Relaxed structures: R-3m NaInS2(10-14) on I-42d CuInSe2(110)

3 cells of NaInS2(10-14) on 2 of CuInSe2(110), with [20-2-1] along [1-10]; the film is strained by +3.5% and +1.7% in the plane and −1.3% along its normal. The learned potential PET-MAD placed the film on the substrate, for up to three pairs of terminations. DFT then relaxed up to 6 Å on each side of the interface, with the rest of the substrate held and the rest of the film rigid, and the same atoms of each slab alone.

The interface (22 Cu, 43 In, 21 Na, 42 S and 44 Se atoms), relaxed in r2SCAN+rVV10:
172
Lattice="4.7131 6.689 0 -9.4933 6.689 0 0 0 53.76" pbc="T T F"
Se -6.941 7.616 7.063
Se 0.162 7.616 7.063
Se -2.388 4.078 7.229
Se -4.778 10.767 7.229
In -9.012 6.515 7.934
In -1.908 6.515 7.934
Cu -6.826 9.763 7.951
Cu 0.277 9.763 7.951
Cu -6.184 6.815 9.172
Cu 0.919 6.815 9.172
Se -5.91 4.343 9.275
Se 1.193 4.343 9.275
In -1.187 3.265 9.376
In -3.577 9.954 9.376
Se -3.761 7.378 9.507
Se 3.342 7.378 9.507
Se -7.209 7.451 11.275
Se -0.106 7.451 11.275
In -4.744 3.377 11.399
In 2.359 3.377 11.399
Cu -2.399 6.683 11.382
Cu 4.705 6.683 11.382
Se -2.302 4.273 11.533
Se -4.692 10.962 11.533
Se -1.115 0.937 13.323
Se -3.506 7.626 13.323
Cu -1.195 3.345 13.447
In -5.942 6.689 13.447
In 1.161 6.689 13.447
Cu -3.585 10.034 13.447
Se 1.099 4.08 13.571
Se -1.291 10.769 13.571
Se -2.453 4.08 15.369
Se -4.843 10.769 15.369
In 0 0 15.493
Cu -4.747 3.344 15.493
Cu 2.357 3.344 15.493
In -2.39 6.689 15.493
Se -7.057 7.626 15.616
Se 0.046 7.626 15.616
Se -5.862 4.282 17.415
Se 1.241 4.282 17.415
In -1.195 3.345 17.538
Cu -5.942 6.689 17.538
Cu 1.161 6.689 17.538
In -3.585 10.034 17.538
Se -3.648 7.424 17.662
Se 3.455 7.424 17.662
Se -7.199 7.424 19.46
Se -0.096 7.424 19.46
Cu 0 0 19.584
In -4.747 3.344 19.584
In 2.357 3.344 19.584
Cu -2.39 6.689 19.584
Se -2.31 4.282 19.708
Se -4.701 10.971 19.708
Se -1.115 0.937 21.506
Se -3.506 7.626 21.506
Cu -1.195 3.345 21.63
In -5.942 6.689 21.63
In 1.161 6.689 21.63
Cu -3.585 10.034 21.63
Se 1.099 4.08 21.753
Se -1.291 10.769 21.753
Se -2.606 4.167 23.416
Cu -7.049 9.945 23.588
Se -4.776 10.72 23.582
Se -0.047 7.715 23.721
In -4.721 13.335 23.652
Cu -4.88 3.442 23.81
In -2.476 6.754 23.759
Se -6.991 7.562 23.833
In -1.19 3.35 25.391
Se 1.206 4.282 25.365
Cu 1.219 6.656 25.41
Se 3.424 7.487 25.704
Se -5.883 4.293 25.832
In -3.612 10.018 25.842
Cu -5.981 6.735 25.896
Se -3.655 7.415 26.067
Se 0.157 7.157 27.482
In 2.091 3.319 27.608
Se -2.163 4.215 27.61
In 0.273 9.705 27.63
Se -5.118 11.258 27.572
Se -7.376 7.483 27.679
Cu -2.137 6.624 27.781
Cu -0.25 0.389 27.856
S 3.519 7.217 29.945
S 1.428 4.215 30.003
Na -4.742 5.919 30.063
In 0.902 6.87 30.061
Na -1.375 3.418 30.2
S 0.237 9.655 30.183
S -1.869 6.663 30.253
In -5.27 11.367 30.319
S -2.731 11.661 30.318
Na -7.773 7.866 30.379
S -4.904 8.747 30.46
In -2.304 9.205 30.578
S 0.816 6.775 32.711
Na -1.038 0.853 32.868
In -1.852 6.435 32.943
S -5.572 11.331 32.904
Na -4.172 3.139 32.963
S -1.278 3.825 33.008
In 1.35 4.221 33.001
Na -7.309 5.311 33.019
In -4.983 8.67 33.004
S -4.47 6.043 33.081
S -7.661 8.312 33.074
S -2.288 9.047 33.08
S 1.324 4.205 35.596
S -1.84 6.434 35.596
S -5.005 8.664 35.596
In -1.319 3.793 35.687
In -4.483 6.023 35.687
Na 1.037 7.14 35.687
In -7.647 8.252 35.687
Na -2.127 9.369 35.687
Na -5.292 11.599 35.687
S -0.8 1.154 35.779
S -3.964 3.383 35.779
S -7.129 5.613 35.779
S -1.353 3.766 38.299
S -4.517 5.996 38.299
S -7.681 8.226 38.299
In -0.831 1.125 38.39
In -3.995 3.355 38.39
Na 1.525 4.472 38.391
In -7.16 5.585 38.39
Na -1.639 6.701 38.391
Na -4.804 8.931 38.391
S 1.237 7.405 38.482
S -1.928 9.634 38.482
S -5.092 11.864 38.482
S -0.865 1.098 41.002
S -4.029 3.328 41.002
S -7.194 5.558 41.002
Na -1.151 4.033 41.094
Na -4.316 6.263 41.094
In 1.206 7.376 41.093
Na -7.48 8.493 41.094
In -1.959 9.605 41.093
In -5.123 11.835 41.093
S 1.725 4.737 41.185
S -1.44 6.966 41.185
S -4.604 9.196 41.185
S 1.178 7.333 43.734
S -1.987 9.563 43.734
S -5.151 11.793 43.734
Na -0.663 1.355 43.846
Na -3.827 3.584 43.846
S -0.95 4.309 43.776
In 1.706 4.721 43.813
Na -6.992 5.814 43.846
S -4.114 6.539 43.776
In -1.458 6.95 43.813
S -7.279 8.768 43.776
In -4.622 9.18 43.813
In -1.052 4.161 46.29
In -4.216 6.39 46.29
In -7.381 8.62 46.29
S 1.61 4.591 46.439
S -1.555 6.821 46.439
S -4.719 9.05 46.439
Na 1.383 7.614 46.56
Na -1.782 9.844 46.56
Na -4.946 12.073 46.56
S -0.425 1.687 46.705
S -3.589 3.917 46.705
S -6.754 6.147 46.705

The strained slab of R-3m NaInS2(10-14) alone (21 In, 21 Na and 42 S atoms), relaxed in r2SCAN+rVV10:
84
Lattice="4.7131 6.689 0 -9.4933 6.689 0 0 0 30.24" pbc="T T F"
S 3.452 7.234 6.805
S 0.288 9.464 6.805
S -2.877 11.693 6.805
Na -1.521 3.539 6.952
Na -4.686 5.768 6.952
Na -7.85 7.998 6.952
S 1.406 4.335 7.076
S -1.758 6.565 7.076
S -4.923 8.794 7.076
In 0.912 6.992 7.221
In -2.252 9.222 7.221
In -5.417 11.452 7.221
Na -1.026 0.877 9.664
Na -4.191 3.107 9.664
In 1.315 4.204 9.699
Na -7.355 5.337 9.664
In -1.849 6.433 9.699
S 0.808 6.843 9.735
In -5.013 8.663 9.699
S -2.357 9.073 9.735
S -5.521 11.303 9.735
S -1.323 3.819 9.779
S -4.488 6.049 9.779
S -7.652 8.278 9.779
S 1.295 4.185 12.326
S -1.869 6.415 12.326
S -5.034 8.645 12.326
In -1.348 3.774 12.417
In -4.512 6.004 12.417
Na 1.008 7.12 12.418
In -7.676 8.233 12.417
Na -2.156 9.35 12.418
Na -5.321 11.58 12.418
S -0.829 1.135 12.509
S -3.993 3.364 12.509
S -7.158 5.594 12.509
S -1.382 3.747 15.03
S -4.546 5.977 15.03
S -7.71 8.206 15.03
In -0.86 1.106 15.121
In -4.024 3.336 15.121
Na 1.496 4.452 15.121
In -7.189 5.565 15.121
Na -1.668 6.682 15.121
Na -4.833 8.912 15.121
S 1.208 7.385 15.212
S -1.957 9.615 15.212
S -5.121 11.845 15.212
S -0.894 1.079 17.733
S -4.058 3.309 17.733
S -7.223 5.538 17.733
Na -1.18 4.014 17.824
Na -4.345 6.244 17.824
In 1.177 7.357 17.824
Na -7.509 8.474 17.824
In -1.988 9.586 17.824
In -5.152 11.816 17.824
S 1.696 4.717 17.915
S -1.469 6.947 17.915
S -4.633 9.177 17.915
S -0.979 4.29 20.507
In 1.677 4.701 20.544
S -4.143 6.519 20.507
In -1.487 6.931 20.544
S 1.148 7.314 20.464
S -7.308 8.749 20.507
In -4.651 9.161 20.544
S -2.016 9.544 20.464
S -5.18 11.773 20.464
Na -0.692 1.335 20.576
Na -3.856 3.565 20.576
Na -7.021 5.795 20.576
In -1.081 4.142 23.02
In -4.245 6.371 23.02
In -7.41 8.601 23.02
S 1.581 4.572 23.17
S -1.584 6.801 23.17
S -4.748 9.031 23.17
Na 1.354 7.595 23.29
Na -1.811 9.824 23.29
Na -4.975 12.054 23.29
S -0.454 1.668 23.435
S -3.618 3.898 23.435
S -6.783 6.127 23.435
